Relaxed structures: P4/nmm HfSiS(001) on Pnma GeSe(001)

10 cells of HfSiS(001) on 3 of GeSe(001), with [3-10] along [100]; the film is strained by +2.2% and −1.9% in the plane and +0.2% along its normal. The learned potential PET-MAD placed the film on the substrate, for up to three pairs of terminations. DFT then relaxed up to 6 Å on each side of the interface, with the rest of the substrate held and the rest of the film rigid, and the same atoms of each slab alone.

The interface (60 Ge, 40 Hf, 40 S, 60 Se and 40 Si atoms), relaxed in r2SCAN+rVV10:
240
Lattice="0 10.9043 0 -11.3563 0 0 0 0 53.76" pbc="T T F"
Ge -8.517 0.512 7.247
Ge -4.731 0.512 7.247
Ge -0.946 0.512 7.247
Se -8.52 9.196 8.527
Se -4.735 9.196 8.527
Se -0.949 9.196 8.527
Se -10.409 1.534 8.607
Se -6.623 1.534 8.607
Se -2.838 1.534 8.607
Ge -10.413 4.102 9.072
Ge -6.627 4.102 9.072
Ge -2.842 4.102 9.072
Ge -10.414 9.579 10.207
Ge -6.628 9.579 10.207
Ge -2.843 9.579 10.207
Se -8.52 3.809 10.74
Se -4.735 3.809 10.74
Se -0.949 3.809 10.74
Se -10.409 7.088 10.822
Se -6.623 7.088 10.822
Se -2.838 7.088 10.822
Ge -8.517 1.29 11.393
Ge -4.731 1.29 11.393
Ge -0.946 1.29 11.393
Ge -8.515 6.818 12.517
Ge -4.73 6.818 12.517
Ge -0.944 6.818 12.517
Se -10.41 1.612 13.079
Se -6.625 1.612 13.079
Se -2.839 1.612 13.079
Se -8.517 9.292 13.182
Se -4.732 9.292 13.182
Se -0.946 9.292 13.182
Ge -10.41 4.108 13.662
Ge -6.625 4.108 13.662
Ge -2.839 4.108 13.662
Ge -10.41 9.56 14.884
Ge -6.625 9.56 14.884
Ge -2.839 9.56 14.884
Se -8.517 3.84 15.364
Se -4.732 3.84 15.364
Se -0.946 3.84 15.364
Se -10.41 7.064 15.467
Se -6.625 7.064 15.467
Se -2.839 7.064 15.467
Ge -8.517 1.344 15.947
Ge -4.732 1.344 15.947
Ge -0.946 1.344 15.947
Ge -8.517 6.796 17.17
Ge -4.732 6.796 17.17
Ge -0.946 6.796 17.17
Se -10.41 1.612 17.65
Se -6.625 1.612 17.65
Se -2.839 1.612 17.65
Se -8.517 9.292 17.753
Se -4.732 9.292 17.753
Se -0.946 9.292 17.753
Ge -10.41 4.108 18.233
Ge -6.625 4.108 18.233
Ge -2.839 4.108 18.233
Ge -10.41 9.56 19.456
Ge -6.625 9.56 19.456
Ge -2.839 9.56 19.456
Se -8.517 3.84 19.935
Se -4.732 3.84 19.935
Se -0.946 3.84 19.935
Se -10.41 7.064 20.038
Se -6.625 7.064 20.038
Se -2.839 7.064 20.038
Ge -8.517 1.344 20.518
Ge -4.732 1.344 20.518
Ge -0.946 1.344 20.518
Ge -8.517 6.796 21.741
Ge -4.732 6.796 21.741
Ge -0.946 6.796 21.741
Se -10.41 1.612 22.221
Se -6.625 1.612 22.221
Se -2.839 1.612 22.221
Se -8.517 9.292 22.324
Se -4.732 9.292 22.324
Se -0.946 9.292 22.324
Ge -10.41 4.108 22.804
Ge -6.625 4.108 22.804
Ge -2.839 4.108 22.804
Ge -10.41 9.56 24.027
Ge -6.625 9.56 24.027
Ge -2.839 9.56 24.027
Se -8.517 3.84 24.506
Se -4.732 3.84 24.506
Se -0.946 3.84 24.506
Se -10.428 7.071 24.593
Se -6.638 7.07 24.575
Se -2.829 7.067 24.611
Ge -8.539 1.356 25.175
Ge -4.673 1.351 25.166
Ge -0.965 1.352 25.165
Ge -4.74 6.742 26.271
Ge -8.529 6.751 26.259
Ge -0.943 6.754 26.302
Se -6.584 1.58 26.836
Se -10.464 1.65 26.875
Se -2.802 1.642 26.92
Se -8.513 9.297 26.896
Se -4.781 9.295 26.894
Se -0.956 9.289 26.971
Ge -6.564 4.074 27.312
Ge -10.445 4.161 27.43
Ge -2.766 4.144 27.517
Ge -6.65 9.449 28.628
Ge -2.909 9.535 28.622
Ge -10.372 9.592 28.625
Se -2.968 6.963 28.803
Se -8.48 3.559 28.91
Se -6.664 6.834 28.871
Se -10.313 7.011 29.032
Se -4.701 3.7 29.113
Se -0.88 3.938 29.336
Ge -8.474 5.679 30.23
Ge -4.766 5.946 30.239
Ge -1.021 6.306 30.292
S -4.944 0.567 32.295
S -1.538 1.625 32.314
S -9.496 2.729 32.325
S -6.113 3.816 32.321
S -2.674 4.855 32.349
S -3.787 8.242 32.305
S -0.378 9.276 32.285
S -8.35 10.381 32.301
S -10.596 5.972 32.442
S -7.202 7.199 32.404
Hf -10.62 0.556 33.315
Hf -7.223 1.648 33.313
Hf -3.815 2.718 33.314
Hf -0.39 3.793 33.33
Hf -8.332 4.928 33.301
Hf -4.939 6.021 33.258
Hf -1.538 7.09 33.273
Hf -9.483 8.214 33.331
Hf -6.06 9.318 33.331
Hf -2.661 10.38 33.313
Si -0.966 0.009 35.435
Si -8.914 1.105 35.435
Si -3.236 1.103 35.449
Si -5.509 2.199 35.435
Si -7.779 3.288 35.445
Si -2.105 3.283 35.436
Si -10.046 4.373 35.438
Si -4.377 4.379 35.436
Si -6.637 5.471 35.427
Si -0.969 5.463 35.443
Si -3.237 6.556 35.419
Si -11.191 7.644 35.431
Si -5.499 7.649 35.442
Si -7.776 8.743 35.442
Si -2.098 8.732 35.436
Si -4.366 9.829 35.439
Si -6.644 0.021 35.453
Si -11.185 2.189 35.454
Si -8.912 6.557 35.451
Si -10.052 9.829 35.451
Hf -4.939 0.559 37.588
Hf -1.533 1.65 37.588
Hf -9.482 2.74 37.588
Hf -6.075 3.831 37.588
Hf -2.668 4.921 37.588
Hf -10.618 6.012 37.588
Hf -7.211 7.102 37.588
Hf -3.804 8.192 37.588
Hf -0.397 9.283 37.588
Hf -8.346 10.373 37.588
S -10.617 0.559 38.479
S -7.21 1.65 38.479
S -3.803 2.74 38.479
S -0.397 3.83 38.479
S -8.346 4.921 38.479
S -4.939 6.011 38.479
S -1.532 7.102 38.479
S -9.482 8.192 38.479
S -6.075 9.283 38.479
S -2.668 10.373 38.479
S -4.939 0.558 40.415
S -1.532 1.648 40.415
S -9.482 2.739 40.415
S -6.075 3.829 40.415
S -2.668 4.92 40.415
S -10.617 6.01 40.415
S -7.21 7.1 40.415
S -3.803 8.191 40.415
S -0.397 9.281 40.415
S -8.346 10.372 40.415
Hf -10.617 0.557 41.306
Hf -7.21 1.648 41.306
Hf -3.803 2.738 41.306
Hf -0.397 3.829 41.306
Hf -8.346 4.919 41.306
Hf -4.939 6.01 41.306
Hf -1.532 7.1 41.306
Hf -9.482 8.19 41.306
Hf -6.075 9.281 41.306
Hf -2.668 10.371 41.306
Si -6.643 0.014 43.44
Si -0.967 0.014 43.428
Si -8.916 1.105 43.428
Si -3.236 1.104 43.44
Si -11.186 2.195 43.44
Si -5.509 2.195 43.428
Si -7.779 3.285 43.44
Si -2.102 3.286 43.428
Si -10.052 4.376 43.428
Si -4.372 4.376 43.44
Si -6.645 5.467 43.428
Si -0.965 5.466 43.44
Si -8.915 6.556 43.44
Si -3.238 6.557 43.428
Si -11.187 7.647 43.428
Si -5.508 7.647 43.44
Si -7.78 8.738 43.428
Si -2.101 8.737 43.44
Si -10.05 9.828 43.44
Si -4.373 9.828 43.428
Hf -4.937 0.56 45.554
Hf -1.53 1.651 45.554
Hf -9.48 2.741 45.554
Hf -6.073 3.832 45.554
Hf -2.666 4.922 45.554
Hf -10.616 6.012 45.554
Hf -7.209 7.103 45.554
Hf -3.802 8.193 45.554
Hf -0.395 9.284 45.554
Hf -8.344 10.374 45.554
S -10.616 0.56 46.532
S -7.209 1.65 46.532
S -3.802 2.741 46.532
S -0.395 3.831 46.532
S -8.344 4.921 46.532
S -4.938 6.012 46.532
S -1.531 7.102 46.532
S -9.48 8.193 46.532
S -6.073 9.283 46.532
S -2.666 10.373 46.532

The strained slab of P4/nmm HfSiS(001) alone (40 Hf, 40 S and 40 Si atoms), relaxed in r2SCAN+rVV10:
120
Lattice="0 10.9043 0 -11.3563 0 0 0 0 28" pbc="T T F"
S -4.933 0.557 6.869
S -1.526 1.647 6.869
S -9.475 2.738 6.869
S -6.068 3.828 6.869
S -2.662 4.919 6.869
S -10.611 6.009 6.869
S -7.204 7.1 6.869
S -3.797 8.19 6.869
S -0.39 9.28 6.869
S -8.34 10.371 6.869
Hf -10.611 0.557 7.862
Hf -7.204 1.647 7.862
Hf -3.797 2.738 7.862
Hf -0.39 3.828 7.862
Hf -8.34 4.919 7.862
Hf -4.933 6.009 7.862
Hf -1.526 7.1 7.862
Hf -9.475 8.19 7.862
Hf -6.068 9.28 7.862
Hf -2.662 10.371 7.862
Si -6.636 0.012 9.996
Si -0.958 0.011 9.984
Si -8.908 1.102 9.984
Si -3.229 1.102 9.996
Si -11.179 2.192 9.996
Si -5.501 2.192 9.984
Si -7.772 3.283 9.996
Si -2.094 3.283 9.984
Si -10.043 4.373 9.984
Si -4.365 4.373 9.996
Si -6.637 5.463 9.984
Si -0.958 5.464 9.996
Si -8.908 6.554 9.996
Si -3.23 6.554 9.984
Si -11.179 7.644 9.984
Si -5.501 7.645 9.996
Si -7.772 8.735 9.984
Si -2.094 8.735 9.996
Si -10.043 9.825 9.996
Si -4.365 9.825 9.984
Hf -4.933 0.556 12.138
Hf -1.526 1.647 12.138
Hf -9.475 2.737 12.138
Hf -6.068 3.828 12.138
Hf -2.662 4.918 12.138
Hf -10.611 6.008 12.138
Hf -7.204 7.099 12.138
Hf -3.797 8.189 12.138
Hf -0.39 9.28 12.138
Hf -8.34 10.37 12.138
S -10.611 0.556 13.03
S -7.204 1.647 13.03
S -3.797 2.737 13.03
S -0.39 3.828 13.03
S -8.339 4.918 13.03
S -4.933 6.008 13.03
S -1.526 7.099 13.03
S -9.475 8.189 13.03
S -6.068 9.28 13.03
S -2.661 10.37 13.03
S -4.932 0.555 14.965
S -1.526 1.645 14.965
S -9.475 2.736 14.965
S -6.068 3.826 14.965
S -2.661 4.917 14.965
S -10.611 6.007 14.965
S -7.204 7.097 14.965
S -3.797 8.188 14.965
S -0.39 9.278 14.965
S -8.339 10.369 14.965
Hf -10.611 0.554 15.857
Hf -7.204 1.645 15.857
Hf -3.797 2.735 15.857
Hf -0.39 3.826 15.857
Hf -8.339 4.916 15.857
Hf -4.932 6.007 15.857
Hf -1.526 7.097 15.857
Hf -9.475 8.187 15.857
Hf -6.068 9.278 15.857
Hf -2.661 10.368 15.857
Si -6.637 0.011 17.991
Si -0.96 0.011 17.978
Si -8.909 1.102 17.978
Si -3.23 1.101 17.991
Si -11.179 2.192 17.991
Si -5.503 2.192 17.978
Si -7.772 3.282 17.991
Si -2.096 3.283 17.978
Si -10.045 4.373 17.978
Si -4.365 4.373 17.991
Si -6.638 5.464 17.978
Si -0.958 5.463 17.991
Si -8.908 6.554 17.991
Si -3.231 6.554 17.978
Si -11.181 7.644 17.978
Si -5.501 7.644 17.991
Si -7.774 8.735 17.978
Si -2.094 8.734 17.991
Si -10.044 9.825 17.991
Si -4.367 9.825 17.978
Hf -4.931 0.557 20.104
Hf -1.524 1.648 20.104
Hf -9.473 2.738 20.104
Hf -6.066 3.829 20.104
Hf -2.66 4.919 20.104
Hf -10.609 6.009 20.104
Hf -7.202 7.1 20.104
Hf -3.795 8.19 20.104
Hf -0.388 9.281 20.104
Hf -8.338 10.371 20.104
S -10.609 0.557 21.082
S -7.202 1.647 21.082
S -3.795 2.737 21.082
S -0.388 3.828 21.082
S -8.338 4.918 21.082
S -4.931 6.009 21.082
S -1.524 7.099 21.082
S -9.473 8.19 21.082
S -6.067 9.28 21.082
S -2.66 10.37 21.082
